Relaxed structures: Pm-3m HoRh(111) on C2/m CuAl(10-1)

4 cells of HoRh(111) on 2 of CuAl(10-1), with [1-21] along [010]; the film is strained by +2.6% and −1.7% in the plane and −0.3% along its normal. The learned potential PET-MAD placed the film on the substrate, for up to three pairs of terminations. DFT then relaxed up to 6 Å on each side of the interface, with the rest of the substrate held and the rest of the film rigid, and the same atoms of each slab alone.

The interface (40 Al, 40 Cu, 24 Ho and 24 Rh atoms), relaxed in r2SCAN+rVV10:
128
Lattice="8.1243 0 0 0 9.7954 0 0 0 38.4" pbc="T T F"
Al 4.061 8.262 7.05
Al 8.123 8.262 7.05
Cu 4.061 1.041 7.303
Cu 8.123 1.041 7.303
Al 0 3.603 7.809
Al 4.062 3.603 7.809
Al 2.03 9.745 8.068
Al 6.093 9.745 8.068
Cu 2.031 2.34 8.177
Cu 6.093 2.34 8.177
Cu 2.031 4.844 8.389
Cu 6.093 4.844 8.389
Cu 2.03 7.388 8.381
Cu 6.092 7.388 8.381
Al 0 6.134 8.988
Al 4.062 6.134 8.988
Cu 4.061 8.735 9.46
Cu 8.123 8.735 9.46
Al 0 1.433 9.69
Al 4.062 1.433 9.69
Al 2.031 3.332 10.388
Al 6.093 3.332 10.388
Cu 2.03 5.993 10.598
Cu 6.093 5.993 10.598
Al 2.03 8.627 10.889
Al 6.093 8.627 10.889
Al 0.001 4.902 11.632
Al 4.063 4.902 11.632
Cu 4.061 7.27 11.562
Cu 8.123 7.27 11.562
Cu 4.06 9.794 11.738
Cu 8.122 9.794 11.738
Cu -0.001 2.54 11.877
Cu 4.062 2.54 11.877
Al 2.031 1.212 12.486
Al 6.093 1.212 12.486
Cu 2.031 3.843 12.796
Cu 6.093 3.843 12.796
Al 2.031 6.436 13.008
Al 6.093 6.436 13.008
Al 0 8.278 13.769
Al 4.062 8.278 13.769
Cu 0 1.076 13.981
Cu 4.062 1.076 13.981
Al 0 3.706 14.291
Al 4.062 3.706 14.291
Cu 2.033 2.358 14.843
Al 6.096 0.012 15.034
Cu 6.086 2.403 14.963
Cu 2.025 4.943 15.052
Cu 6.089 4.935 15.064
Al 2.031 0.015 15.161
Cu 6.093 7.429 15.213
Cu 2.031 7.414 15.261
Al 4.061 6.104 15.974
Al 8.114 6.091 15.993
Cu 0.087 8.733 16.213
Cu 3.982 8.738 16.212
Al 4.119 1.537 16.431
Al 8.07 1.551 16.403
Al 2.044 3.378 16.949
Al 6.115 3.552 17.174
Cu 6.088 6.026 17.45
Cu 2.024 5.979 17.453
Al 6.101 8.609 17.456
Al 2.088 8.559 18.061
Cu 4.178 7.317 18.427
Cu 8.066 7.387 18.401
Cu 0.066 0.045 18.474
Cu 4.112 0.056 18.525
Cu 4 2.527 18.61
Cu 0.074 2.59 18.571
Al 4.171 4.919 18.617
Al 6.146 1.337 18.699
Al 7.983 5.01 18.707
Cu 1.993 3.934 19.122
Al 2.01 1.333 19.808
Cu 6.119 3.647 19.885
Al 2.074 6.31 20.012
Al 6.145 8.659 20.062
Rh 3.427 8.513 20.649
Rh 7.527 1.219 20.76
Rh 7.585 6.349 20.782
Rh 3.626 3.909 20.901
Ho 4.763 1.371 21.41
Ho 4.899 6.195 21.442
Ho 0.792 8.708 21.39
Ho 0.658 3.761 21.504
Rh 2.128 1.334 22.466
Rh 2.179 6.223 22.549
Rh 6.224 8.707 22.549
Rh 6.194 3.76 22.599
Ho 3.504 8.675 23.439
Ho 7.539 1.32 23.504
Ho 3.481 3.779 23.546
Ho 7.578 6.256 23.509
Rh 4.844 1.316 24.443
Rh 0.799 8.68 24.442
Rh 0.783 3.788 24.468
Rh 4.865 6.251 24.45
Ho 2.149 1.316 25.413
Ho 6.214 3.788 25.427
Ho 2.158 6.251 25.432
Ho 6.202 8.683 25.441
Rh 7.567 1.337 26.393
Rh 3.505 3.786 26.393
Rh 7.567 6.235 26.393
Rh 3.505 8.684 26.393
Ho 4.864 1.338 27.348
Ho 0.802 3.787 27.348
Ho 4.864 6.236 27.348
Ho 0.802 8.684 27.348
Rh 2.159 1.336 28.408
Rh 6.222 3.784 28.408
Rh 2.159 6.233 28.408
Rh 6.222 8.682 28.408
Ho 7.581 1.337 29.318
Ho 3.519 3.785 29.318
Ho 7.581 6.234 29.318
Ho 3.519 8.683 29.318
Rh 4.868 1.336 30.218
Rh 0.806 3.785 30.218
Rh 4.868 6.234 30.218
Rh 0.806 8.683 30.218
Ho 2.206 1.338 31.271
Ho 6.268 3.787 31.271
Ho 2.206 6.236 31.271
Ho 6.268 8.685 31.271

The strained slab of Pm-3m HoRh(111) alone (24 Ho and 24 Rh atoms), relaxed in r2SCAN+rVV10:
48
Lattice="8.1243 0 0 0 9.7954 0 0 0 24" pbc="T T F"
Rh 7.632 1.335 6.945
Rh 3.574 3.758 6.944
Rh 7.634 6.23 6.945
Rh 3.567 8.654 6.945
Ho 4.831 1.319 7.365
Ho 0.77 3.78 7.365
Ho 4.832 6.218 7.365
Ho 0.768 8.679 7.365
Rh 2.15 1.327 8.436
Rh 6.213 3.775 8.436
Rh 2.15 6.224 8.436
Rh 6.212 8.672 8.436
Ho 7.536 1.329 9.448
Ho 3.474 3.775 9.448
Ho 7.536 6.227 9.448
Ho 3.473 8.672 9.448
Rh 4.82 1.326 10.37
Rh 0.758 3.778 10.37
Rh 4.82 6.224 10.37
Rh 0.758 8.676 10.37
Ho 2.111 1.329 11.321
Ho 6.174 3.778 11.321
Ho 2.111 6.226 11.321
Ho 6.174 8.676 11.321
Rh 7.509 1.33 12.324
Rh 3.447 3.779 12.324
Rh 7.509 6.228 12.324
Rh 3.447 8.677 12.324
Ho 4.806 1.331 13.279
Ho 0.744 3.78 13.279
Ho 4.806 6.229 13.279
Ho 0.744 8.677 13.279
Rh 2.101 1.328 14.339
Rh 6.163 3.777 14.339
Rh 2.101 6.226 14.339
Rh 6.163 8.675 14.339
Ho 7.523 1.329 15.248
Ho 3.461 3.778 15.248
Ho 7.523 6.227 15.248
Ho 3.461 8.676 15.248
Rh 4.81 1.329 16.149
Rh 0.748 3.778 16.149
Rh 4.81 6.227 16.149
Rh 0.748 8.676 16.149
Ho 2.148 1.331 17.202
Ho 6.21 3.78 17.202
Ho 2.148 6.229 17.202
Ho 6.21 8.678 17.202

The interface (40 Al, 40 Cu, 24 Ho and 24 Rh atoms), relaxed in r2SCAN+rVV10:
128
Lattice="8.1243 0 0 0 9.7954 0 0 0 38.4" pbc="T T F"
Cu 2.03 6.043 6.992
Cu 6.092 6.043 6.992
Al 2.03 8.544 7.503
Al 6.092 8.544 7.503
Al -0.001 4.831 7.686
Al 4.062 4.831 7.686
Cu 0 7.257 7.797
Cu 4.062 7.257 7.797
Cu 0 9.779 8.045
Cu 4.062 9.779 8.045
Cu 0 2.511 8.281
Cu 4.063 2.511 8.281
Al 2.032 1.268 8.646
Al 6.094 1.268 8.646
Cu 2.03 3.859 8.867
Cu 6.092 3.859 8.867
Al 2.03 6.321 9.346
Al 6.093 6.321 9.346
Al 4.061 8.22 10.008
Al 8.123 8.22 10.008
Cu -0.001 1.043 10.292
Cu 4.061 1.043 10.292
Al 0 3.772 10.462
Al 4.062 3.772 10.462
Cu 2.03 2.398 11.138
Cu 6.092 2.398 11.138
Al 2.032 0.008 11.262
Al 6.094 0.008 11.262
Cu 2.029 4.889 11.347
Cu 6.091 4.889 11.347
Cu 2.031 7.441 11.515
Cu 6.093 7.441 11.515
Al 0 6.117 12.104
Al 4.062 6.117 12.104
Cu 0 8.748 12.414
Cu 4.062 8.748 12.414
Al 0 1.545 12.626
Al 4.062 1.545 12.626
Al 2.031 3.388 13.387
Al 6.093 3.388 13.387
Cu 2.031 5.981 13.598
Cu 6.093 5.981 13.598
Al 2.031 8.611 13.909
Al 6.093 8.611 13.909
Cu 4.056 7.305 14.535
Cu 0.002 7.33 14.615
Cu 0.044 0.015 14.65
Cu 4.024 0.028 14.667
Al 4.024 4.946 14.684
Al 0.046 4.952 14.671
Cu 8.114 2.567 14.832
Cu 4.093 2.559 14.853
Al 6.081 1.113 15.293
Al 2.084 1.228 15.57
Cu 6.1 4.124 15.7
Cu 2.049 3.874 15.83
Al 1.979 6.479 16.09
Al 6.11 6.577 16.09
Al 4.004 8.345 16.695
Cu 0.049 1.042 16.828
Al 8.118 8.417 16.921
Cu 4.049 1.106 17.105
Al 0.074 3.81 17.238
Al 4.061 3.776 17.209
Cu 6.209 2.381 17.294
Cu 6.08 4.985 18.135
Cu 2.14 2.523 18.22
Cu 2.113 4.986 18.194
Cu 2.058 7.476 18.321
Al 1.903 0.116 18.406
Al 6.013 0.161 18.399
Cu 6.024 7.508 18.354
Al 0 6.309 18.641
Al 7.972 1.755 19.025
Cu 3.977 8.754 18.952
Al 5.374 2.959 19.368
Cu 8.016 8.841 19.639
Al 4.048 6.348 19.763
Al 3.814 1.114 20.123
Al 8.047 4.101 20.179
Rh 1.512 6.049 20.617
Rh 1.411 1.389 20.773
Rh 5.544 9.056 20.82
Rh 5.623 4.7 20.872
Ho 2.881 3.809 21.335
Ho 2.498 8.634 21.436
Ho 6.935 6.774 21.5
Ho 6.672 1.588 21.668
Rh 4.058 6.459 22.53
Rh 0.075 3.988 22.64
Rh 8.085 8.994 22.635
Rh 4.009 1.427 22.654
Ho 1.392 6.311 23.524
Ho 1.355 1.494 23.556
Ho 5.421 4.069 23.554
Ho 5.322 8.868 23.571
Rh 6.743 1.553 24.532
Rh 2.722 3.931 24.477
Rh 6.781 6.437 24.505
Rh 2.65 8.81 24.491
Ho 4.043 1.527 25.49
Ho 8.119 3.951 25.496
Ho 4.04 6.414 25.482
Ho 8.101 8.831 25.457
Rh 1.334 1.502 26.446
Rh 5.396 3.951 26.446
Rh 1.334 6.4 26.446
Rh 5.396 8.849 26.446
Ho 6.755 1.503 27.401
Ho 2.693 3.952 27.401
Ho 6.755 6.401 27.401
Ho 2.693 8.849 27.401
Rh 4.051 1.5 28.461
Rh 8.113 3.949 28.461
Rh 4.051 6.398 28.461
Rh 8.113 8.847 28.461
Ho 1.348 1.502 29.371
Ho 5.41 3.95 29.371
Ho 1.348 6.399 29.371
Ho 5.41 8.848 29.371
Rh 6.759 1.501 30.271
Rh 2.697 3.95 30.271
Rh 6.759 6.399 30.271
Rh 2.697 8.848 30.271
Ho 4.097 1.503 31.324
Ho 0.035 3.952 31.324
Ho 4.097 6.401 31.324
Ho 0.035 8.85 31.324

The interface (40 Al, 40 Cu, 24 Ho and 24 Rh atoms), relaxed in r2SCAN+rVV10:
128
Lattice="8.1243 0 0 0 9.7954 0 0 0 38.4" pbc="T T F"
Al 2.026 6.399 6.874
Al 6.089 6.399 6.874
Al 4.061 8.195 7.359
Al 8.123 8.195 7.359
Cu 4.061 1.003 7.709
Cu 8.123 1.003 7.709
Al 4.061 3.604 8.121
Al 8.123 3.604 8.121
Al 2.03 9.722 8.456
Al 6.092 9.722 8.456
Cu 2.03 2.321 8.602
Cu 6.092 2.321 8.602
Cu 2.029 4.835 8.752
Cu 6.091 4.835 8.752
Cu 2.029 7.428 9.079
Cu 6.091 7.428 9.079
Al -0.001 6.081 9.495
Al 4.061 6.081 9.495
Cu 4.061 8.745 9.851
Cu 8.123 8.745 9.851
Al 4.06 1.45 10.089
Al 8.123 1.45 10.089
Al 2.031 3.339 10.804
Al 6.093 3.339 10.804
Cu 2.031 5.925 11.084
Cu 6.093 5.925 11.084
Al 2.031 8.65 11.347
Al 6.093 8.65 11.347
Cu 4.061 7.272 11.988
Cu 8.123 7.272 11.988
Al 0.001 4.898 12.13
Al 4.063 4.898 12.13
Cu 4.061 0.006 12.167
Cu 8.123 0.006 12.167
Cu 0 2.539 12.251
Cu 4.062 2.539 12.251
Al 2.031 1.212 12.933
Al 6.093 1.212 12.933
Cu 2.031 3.843 13.244
Cu 6.093 3.843 13.244
Al 2.031 6.436 13.455
Al 6.093 6.436 13.455
Al 0 8.278 14.217
Al 4.062 8.278 14.217
Cu 0 1.076 14.428
Cu 4.062 1.076 14.428
Al 4.059 3.726 14.74
Al 8.114 3.72 14.749
Cu 2.026 2.403 15.369
Cu 6.079 2.397 15.366
Cu 2.023 4.918 15.508
Cu 6.085 4.948 15.513
Al 2.024 0.02 15.605
Al 6.094 0.021 15.61
Cu 2.034 7.432 15.654
Cu 6.09 7.442 15.692
Al 4.08 6.109 16.381
Al 8.094 6.116 16.356
Cu 4.031 8.733 16.639
Cu 0.03 8.73 16.661
Al 4.034 1.577 16.817
Al 8.122 1.595 16.797
Al 6.045 3.557 17.553
Al 2.043 3.418 17.664
Cu 2.022 6.009 17.736
Cu 6.066 6.006 18.015
Al 6.095 8.516 18.242
Al 2.059 8.585 18.321
Cu 0.072 0.067 18.836
Cu 4.074 0.086 18.845
Cu 0.028 7.324 18.763
Cu 4.037 7.308 18.793
Cu 0.106 2.592 18.935
Al 0.057 4.934 18.893
Al 6.153 1.316 18.996
Cu 4.021 2.527 18.971
Al 3.952 4.907 18.955
Al 2.027 1.282 20.148
Cu 6.074 3.743 20.099
Cu 2.018 6.302 20.159
Rh 3.1 8.718 20.886
Rh 7.456 6.028 20.953
Rh 7.566 1.362 21.051
Rh 3.382 3.817 21.08
Ho 4.728 6.341 21.538
Ho 0.47 8.589 21.463
Ho 4.755 1.298 21.642
Ho 0.686 3.778 21.669
Rh 2.059 1.318 22.719
Rh 2.034 6.241 22.738
Rh 6.125 3.777 22.76
Rh 6.067 8.675 22.828
Ho 3.316 8.679 23.635
Ho 7.478 1.308 23.727
Ho 3.431 3.802 23.704
Ho 7.432 6.213 23.68
Rh 4.743 1.332 24.627
Rh 0.697 3.775 24.649
Rh 4.732 6.245 24.61
Rh 0.671 8.659 24.632
Ho 2.059 1.331 25.617
Ho 6.11 3.777 25.613
Ho 2.035 6.234 25.602
Ho 6.08 8.672 25.595
Rh 7.455 1.331 26.577
Rh 3.393 3.779 26.577
Rh 7.455 6.228 26.577
Rh 3.393 8.677 26.577
Ho 4.752 1.331 27.532
Ho 0.69 3.78 27.532
Ho 4.752 6.229 27.532
Ho 0.69 8.678 27.532
Rh 2.047 1.329 28.591
Rh 6.11 3.778 28.591
Rh 2.047 6.226 28.591
Rh 6.11 8.675 28.591
Ho 7.469 1.33 29.501
Ho 3.407 3.779 29.501
Ho 7.469 6.228 29.501
Ho 3.407 8.676 29.501
Rh 4.756 1.329 30.402
Rh 0.694 3.778 30.402
Rh 4.756 6.227 30.402
Rh 0.694 8.676 30.402
Ho 2.094 1.332 31.454
Ho 6.156 3.781 31.454
Ho 2.094 6.229 31.454
Ho 6.156 8.678 31.454
